Relaxed structures: Ba0.5Pb0.5HfO3/PbSnO3 on PbSnO3(001)

Each layer is strained to the substrate's lattice, and an alloy is one ordered cell. In a superlattice, the layers' middles were held while the interfaces relaxed.

Bulk Ba0.5Pb0.5HfO3, strained in its (001) plane, started from a⁻a⁻c⁺ tilts (Ba0.5Pb0.5HfO3), relaxed in r2SCAN:
{"group": "Cmcm", "cell": {"a": 8.144, "b": 8.144, "c": 8.423}, "sites": [["Ba", "4c", 0, 0.0084, 0.75], ["Hf", "8d", 0.25, 0.25, 0], ["O", "8e", 0.2188, 0, 0], ["O", "8f", 0, 0.2803, 0.5246], ["O", "8g", 0.2209, 0.2588, 0.25], ["Pb", "4c", 0, 0.4794, 0.25]]}

A superlattice of the two layers (5 Ba, 11 Hf, 72 O, 19 Pb and 13 Sn atoms), relaxed in r2SCAN:
120
Lattice="5.759 0 0 0 5.759 0 0 -0.0706 49.5854" pbc="T T T"
Hf 0.002 0.044 0.032
Sn 2.902 2.901 0.039
O 4.2 1.332 0.18
O 4.495 4.163 0.216
Ba 2.896 0.02 2.103
O 2.643 2.935 2.119
Pb 0.071 3.019 2.144
O 0.148 5.63 2.125
O 4.516 1.632 4.098
Hf 0.005 -0.003 4.224
Hf 2.87 2.874 4.217
O 4.114 4.513 4.162
O 1.653 1.217 4.273
O 1.219 4.092 4.36
O 5.671 0.081 6.327
O 3.053 2.839 6.322
Pb 5.654 2.773 6.337
Ba 2.867 5.729 6.317
O 1.215 1.641 8.365
Hf 2.88 2.854 8.429
O 1.66 4.512 8.382
Hf 0 5.733 8.429
O 4.099 1.195 8.476
O 4.544 4.067 8.494
Pb 0.116 2.847 10.536
O 2.714 2.847 10.536
O 0.074 5.727 10.536
Ba 2.893 5.727 10.536
O 4.544 1.628 12.579
Hf 2.88 2.841 12.644
O 4.099 4.499 12.597
Hf 0 5.72 12.644
O 1.66 1.183 12.69
O 1.215 4.054 12.708
O 3.045 2.835 14.751
Pb 5.643 2.835 14.751
Ba 2.866 5.714 14.751
O 5.685 5.714 14.751
O 1.247 1.586 16.794
O 1.651 4.473 16.791
O 4.117 1.182 16.923
Hf 2.879 2.835 16.86
O 4.538 4.051 16.9
Hf 0.004 5.72 16.851
O 2.697 2.862 18.972
Pb 0.106 2.964 18.962
O 0.091 5.562 18.972
Ba 2.894 5.728 18.968
O 4.55 1.612 20.855
Hf 2.897 2.828 21.072
O 4.073 4.502 21.052
Hf 5.755 5.717 21.072
O 1.675 1.142 21.171
O 1.204 4.024 21.162
Pb 2.93 0.002 23.124
O 5.502 0.024 23.156
O 3.131 2.676 23.157
Pb 5.733 2.806 23.171
O 1.649 4.445 24.942
O 1.199 1.593 25.014
Sn 2.868 2.794 25.192
Sn 0.009 5.673 25.19
O 4.551 4.004 25.333
O 4.098 1.138 25.433
Pb 5.756 2.7 27.211
O 2.534 2.865 27.231
Pb 2.885 5.591 27.237
O 0.342 5.701 27.231
O 4.144 1.194 28.992
O 4.483 4.079 29.003
Sn 2.888 2.804 29.271
Sn 5.746 5.679 29.27
O 1.272 1.525 29.518
O 1.599 4.403 29.542
Pb 2.835 0.002 31.3
O 3.243 2.769 31.303
Pb 0.045 2.883 31.295
O 5.393 5.655 31.303
O 1.3 1.506 33.043
O 1.579 4.386 33.043
Sn 2.88 2.809 33.336
Sn 0 5.688 33.336
O 4.18 1.232 33.629
O 4.459 4.112 33.629
O 0.37 -0.042 35.367
Pb 5.709 2.739 35.367
O 2.51 2.838 35.367
Pb 2.929 5.619 35.367
O 4.18 1.232 37.105
O 4.459 4.112 37.105
Sn 2.88 2.809 37.398
Sn 0 5.688 37.398
O 1.3 1.506 37.692
O 1.579 4.386 37.692
Pb 2.83 -0.001 39.429
O 3.249 2.78 39.429
Pb 0.05 2.878 39.429
O 5.389 5.659 39.429
O 1.294 1.512 41.176
O 1.591 4.393 41.183
Sn 2.888 2.805 41.459
Sn 5.754 5.686 41.457
O 4.168 1.217 41.742
O 4.476 4.095 41.744
O 0.361 -0.032 43.49
Pb 5.736 2.722 43.497
O 2.527 2.845 43.493
Pb 2.904 5.596 43.496
O 4.119 1.162 45.296
O 4.543 4.031 45.296
Sn 0.012 -0.065 45.52
Sn 2.875 2.8 45.529
O 1.248 1.563 45.786
O 1.668 4.462 45.76
O 5.484 5.593 47.547
Pb 2.857 -0.036 47.553
O 3.23 2.848 47.555
Pb 5.713 2.962 47.593
O 1.623 4.415 49.433
O 1.339 1.517 49.504
